Relaxed structures: Ba3In5

In Ba3In5, one In atom in 20 (3-fold site) was replaced by Zn, Ga or Pb. All runs used one cell of 32 atoms, in which the atoms and the lattice relaxed.

Ba3In5 (P63/mmc), relaxed in HISS:
{"group": "P6_3/mmc", "cell": {"a": 6.381, "c": 15.446}, "sites": [["Ba", "2a", 0, 0, 0], ["Ba", "4f", "1/3", "2/3", 0.1287], ["In", "4f", "1/3", "2/3", 0.601], ["In", "6h", 0.1578, 0.3155, 0.75]]}

Ba3In5 (P63/mmc), relaxed in HSE06:
{"group": "P6_3/mmc", "cell": {"a": 6.393, "c": 15.491}, "sites": [["Ba", "2a", 0, 0, 0], ["Ba", "4f", "1/3", "2/3", 0.1289], ["In", "4f", "1/3", "2/3", 0.5996], ["In", "6h", 0.1582, 0.3164, 0.75]]}

Zn substituting for In (3-fold site) in Ba3In5 (P63/mmc), 1 in 20, relaxed in r2SCAN:
32
Lattice="6.4108 0 0 -3.2054 5.5519 0 0 0 30.4748" pbc="T T T"
In 3.205 1.851 1.592
Ba 0 3.701 2.037
In 1.512 0.873 3.9
In 4.899 0.873 3.9
In 3.205 3.806 3.9
Ba 0 3.701 5.843
In 3.205 1.851 6.183
Ba 0 0 7.707
Zn 0 3.701 9.368
Ba 3.205 1.851 9.585
In 0 1.719 11.322
In -1.717 4.692 11.322
In 1.717 4.692 11.322
Ba 3.205 1.851 13.183
In 0 3.701 13.559
Ba 0 0 15.226
In 3.205 1.851 16.668
Ba 0 3.701 17.087
In 1.515 0.875 18.973
In 4.895 0.875 18.973
In 3.205 3.802 18.973
Ba 0 3.701 20.848
In 3.205 1.851 21.284
Ba 0 0 22.897
In 0 3.701 24.364
Ba 3.205 1.851 24.806
In 0 1.752 26.677
In -1.688 4.676 26.677
In 1.688 4.676 26.677
Ba 3.205 1.851 28.544
In 0 3.701 28.992
Ba 0 0 30.445

Zn substituting for In (3-fold site) in Ba3In5 (P63/mmc), 1 in 20, relaxed in PBEsol:
32
Lattice="6.299 0 0 -3.1495 5.4551 0 0 0 30.0838" pbc="T T T"
In 3.15 1.818 1.509
Ba 0 3.637 2.023
In 1.494 0.862 3.831
In 4.805 0.862 3.831
In 3.149 3.73 3.831
Ba 0 3.637 5.73
In 3.15 1.818 6.124
Ba 0 0 7.622
Zn 0 3.637 9.157
Ba 3.15 1.818 9.463
In 0 1.715 11.183
In -1.665 4.598 11.183
In 1.665 4.598 11.183
Ba 3.15 1.818 13.002
In 0 3.637 13.469
Ba 0 0 15.035
In 3.15 1.818 16.423
Ba 0 3.637 16.908
In 1.497 0.864 18.744
In 4.802 0.864 18.744
In 3.149 3.726 18.744
Ba 0 3.637 20.57
In 3.15 1.818 21.071
Ba 0 0 22.603
In 0 3.637 24.004
Ba 3.15 1.818 24.509
In 0 1.731 26.334
In -1.65 4.589 26.334
In 1.65 4.589 26.334
Ba 3.15 1.818 28.154
In 0 3.637 28.665
Ba 0 0 30.064

Zn substituting for In (3-fold site) in Ba3In5 (P63/mmc), 1 in 20, relaxed in HSE06:
32
Lattice="6.4182 0 0 -3.2091 5.5583 0 0 0 30.6001" pbc="T T T"
In 3.209 1.853 1.593
Ba 0 3.706 2.041
In 1.518 0.876 3.911
In 4.9 0.876 3.911
In 3.209 3.805 3.911
Ba 0 3.706 5.839
In 3.209 1.853 6.21
Ba 0 0 7.721
Zn 0 3.706 9.393
Ba 3.209 1.853 9.635
In 0 1.721 11.384
In -1.718 4.698 11.384
In 1.718 4.698 11.384
Ba 3.209 1.853 13.242
In 0 3.706 13.626
Ba 0 0 15.306
In 3.209 1.853 16.74
Ba 0 3.706 17.169
In 1.52 0.878 19.054
In 4.898 0.878 19.054
In 3.209 3.803 19.054
Ba 0 3.706 20.933
In 3.209 1.853 21.374
Ba 0 0 22.996
In 0 3.706 24.463
Ba 3.209 1.853 24.911
In 0 1.758 26.784
In -1.687 4.679 26.784
In 1.687 4.679 26.784
Ba 3.209 1.853 28.654
In 0 3.706 29.106
Ba 0 0 30.548

Ga substituting for In (3-fold site) in Ba3In5 (P63/mmc), 1 in 20, relaxed in r2SCAN:
32
Lattice="6.3707 0 0 -3.1853 5.5171 0 0 0 30.7916" pbc="T T T"
Ba 0 0 0.059
In 3.185 1.839 1.564
Ba 0 3.678 2.028
In 1.51 0.872 3.895
In 4.861 0.872 3.895
In 3.185 3.774 3.895
Ba 0 3.678 5.84
In 3.185 1.839 6.198
Ba 0 0 7.875
Ga 0 3.678 9.306
Ba 3.185 1.839 9.65
In 0 1.759 11.453
In -1.662 4.638 11.453
In 1.662 4.638 11.453
Ba 3.185 1.839 13.361
In 0 3.678 13.791
Ba 0 0 15.322
In 3.185 1.839 16.879
Ba 0 3.678 17.328
In 1.512 0.873 19.211
In 4.858 0.873 19.211
In 3.185 3.771 19.211
Ba 0 3.678 21.092
In 3.185 1.839 21.544
Ba 0 0 23.093
In 0 3.678 24.621
Ba 3.185 1.839 25.073
In 0 1.746 26.952
In -1.673 4.644 26.952
In 1.673 4.644 26.952
Ba 3.185 1.839 28.829
In 0 3.678 29.284

Ga substituting for In (3-fold site) in Ba3In5 (P63/mmc), 1 in 20, relaxed in PBEsol:
32
Lattice="6.2695 0 0 -3.1347 5.4295 0 0 0 30.3225" pbc="T T T"
Ba 0 0 0.061
In 3.135 1.81 1.49
Ba 0 3.62 2.017
In 1.493 0.862 3.834
In 4.776 0.862 3.834
In 3.135 3.705 3.834
Ba 0 3.62 5.736
In 3.135 1.81 6.148
Ba 0 0 7.763
Ga 0 3.62 9.121
Ba 3.135 1.81 9.52
In 0 1.736 11.284
In -1.632 4.562 11.284
In 1.632 4.562 11.284
Ba 3.135 1.81 13.139
In 0 3.62 13.629
Ba 0 0 15.076
In 3.135 1.81 16.573
Ba 0 3.62 17.083
In 1.496 0.864 18.918
In 4.773 0.864 18.918
In 3.135 3.702 18.918
Ba 0 3.62 20.749
In 3.135 1.81 21.266
Ba 0 0 22.731
In 0 3.62 24.194
Ba 3.135 1.81 24.711
In 0 1.728 26.541
In -1.639 4.566 26.541
In 1.639 4.566 26.541
Ba 3.135 1.81 28.369
In 0 3.62 28.89

Ga substituting for In (3-fold site) in Ba3In5 (P63/mmc), 1 in 20, relaxed in HSE06:
32
Lattice="6.3782 0 0 -3.1891 5.5237 0 0 0 30.8782" pbc="T T T"
Ba 0 0 0.054
In 3.189 1.841 1.566
Ba 0 3.682 2.036
In 1.514 0.874 3.903
In 4.864 0.874 3.903
In 3.189 3.776 3.903
Ba 0 3.682 5.844
In 3.189 1.841 6.214
Ba 0 0 7.892
Ga 0 3.682 9.328
Ba 3.189 1.841 9.683
In 0 1.762 11.49
In -1.663 4.642 11.49
In 1.663 4.642 11.49
Ba 3.189 1.841 13.397
In 0 3.682 13.834
Ba 0 0 15.365
In 3.189 1.841 16.93
Ba 0 3.682 17.385
In 1.516 0.875 19.267
In 4.862 0.875 19.267
In 3.189 3.773 19.267
Ba 0 3.682 21.148
In 3.189 1.841 21.605
Ba 0 0 23.158
In 0 3.682 24.691
Ba 3.189 1.841 25.149
In 0 1.75 27.027
In -1.673 4.649 27.027
In 1.673 4.649 27.027
Ba 3.189 1.841 28.904
In 0 3.682 29.365

Pb substituting for In (3-fold site) in Ba3In5 (P63/mmc), 1 in 20, relaxed in r2SCAN:
32
Lattice="6.3711 0 0 -3.1856 5.5176 0 0 0 31.1048" pbc="T T T"
In 3.186 1.839 1.522
Ba 0 3.678 1.963
In 1.513 0.874 3.851
In 4.858 0.874 3.851
In 3.186 3.77 3.851
Ba 0 3.678 5.731
In 3.186 1.839 6.185
Ba 0 0 7.481
Pb 0 3.678 9.22
Ba 3.186 1.839 9.729
In 0 1.755 11.699
In -1.666 4.64 11.699
In 1.666 4.64 11.699
Ba 3.186 1.839 13.585
In 0 3.678 14.066
Ba 0 0 15.883
In 3.186 1.839 17.138
Ba 0 3.678 17.581
In 1.514 0.874 19.472
In 4.858 0.874 19.472
In 3.186 3.77 19.472
Ba 0 3.678 21.358
In 3.186 1.839 21.799
Ba 0 0 23.369
In 0 3.678 24.878
Ba 3.186 1.839 25.328
In 0 1.748 27.213
In -1.671 4.643 27.213
In 1.671 4.643 27.213
Ba 3.186 1.839 29.096
In 0 3.678 29.548
Ba 0 0 31.063

Pb substituting for In (3-fold site) in Ba3In5 (P63/mmc), 1 in 20, relaxed in PBEsol:
32
Lattice="6.2706 0 0 -3.1353 5.4305 0 0 0 30.6316" pbc="T T T"
In 3.135 1.81 1.449
Ba 0 3.62 1.952
In 1.497 0.864 3.792
In 4.774 0.864 3.792
In 3.135 3.702 3.792
Ba 0 3.62 5.624
In 3.135 1.81 6.14
Ba 0 0 7.369
Pb 0 3.62 9.039
Ba 3.135 1.81 9.608
In 0 1.736 11.525
In -1.632 4.562 11.525
In 1.632 4.562 11.525
Ba 3.135 1.81 13.356
In 0 3.62 13.909
Ba 0 0 15.625
In 3.135 1.81 16.827
Ba 0 3.62 17.332
In 1.497 0.864 19.175
In 4.773 0.864 19.175
In 3.135 3.702 19.175
Ba 0 3.62 21.013
In 3.135 1.81 21.516
Ba 0 0 23.001
In 0 3.62 24.451
Ba 3.135 1.81 24.96
In 0 1.729 26.798
In -1.638 4.566 26.798
In 1.638 4.566 26.798
Ba 3.135 1.81 28.635
In 0 3.62 29.146
Ba 0 0 30.6

Pb substituting for In (3-fold site) in Ba3In5 (P63/mmc), 1 in 20, relaxed in HISS:
32
Lattice="6.3656 0 0 -3.1828 5.5128 0 0 0 31.0766" pbc="T T T"
In 3.183 1.838 1.544
Ba 0 3.675 1.964
In 1.511 0.872 3.852
In 4.855 0.872 3.852
In 3.183 3.768 3.852
Ba 0 3.675 5.731
In 3.183 1.838 6.165
Ba 0 0 7.453
Pb 0 3.675 9.243
Ba 3.183 1.838 9.722
In 0 1.749 11.68
In -1.668 4.638 11.68
In 1.668 4.638 11.68
Ba 3.183 1.838 13.568
In 0 3.675 14.018
Ba 0 0 15.89
In 3.183 1.838 17.141
Ba 0 3.675 17.563
In 1.511 0.872 19.454
In 4.855 0.872 19.454
In 3.183 3.768 19.454
Ba 0 3.675 21.338
In 3.183 1.838 21.758
Ba 0 0 23.366
In 0 3.675 24.878
Ba 3.183 1.838 25.308
In 0 1.744 27.189
In -1.672 4.641 27.189
In 1.672 4.641 27.189
Ba 3.183 1.838 29.07
In 0 3.675 29.5
Ba 0 0 31.017

Pb substituting for In (3-fold site) in Ba3In5 (P63/mmc), 1 in 20, relaxed in HSE06:
32
Lattice="6.3797 0 0 -3.1898 5.5249 0 0 0 31.1594" pbc="T T T"
In 3.19 1.842 1.527
Ba 0 3.683 1.974
In 1.517 0.876 3.862
In 4.862 0.876 3.862
In 3.19 3.773 3.862
Ba 0 3.683 5.742
In 3.19 1.842 6.2
Ba 0 0 7.493
Pb 0 3.683 9.245
Ba 3.19 1.842 9.75
In 0 1.758 11.714
In -1.668 4.646 11.714
In 1.668 4.646 11.714
Ba 3.19 1.842 13.598
In 0 3.683 14.085
Ba 0 0 15.918
In 3.19 1.842 17.164
Ba 0 3.683 17.616
In 1.518 0.876 19.503
In 4.862 0.876 19.503
In 3.19 3.773 19.503
Ba 0 3.683 21.39
In 3.19 1.842 21.836
Ba 0 0 23.421
In 0 3.683 24.922
Ba 3.19 1.842 25.378
In 0 1.753 27.261
In -1.672 4.649 27.261
In 1.672 4.649 27.261
Ba 3.19 1.842 29.143
In 0 3.683 29.601
Ba 0 0 31.109
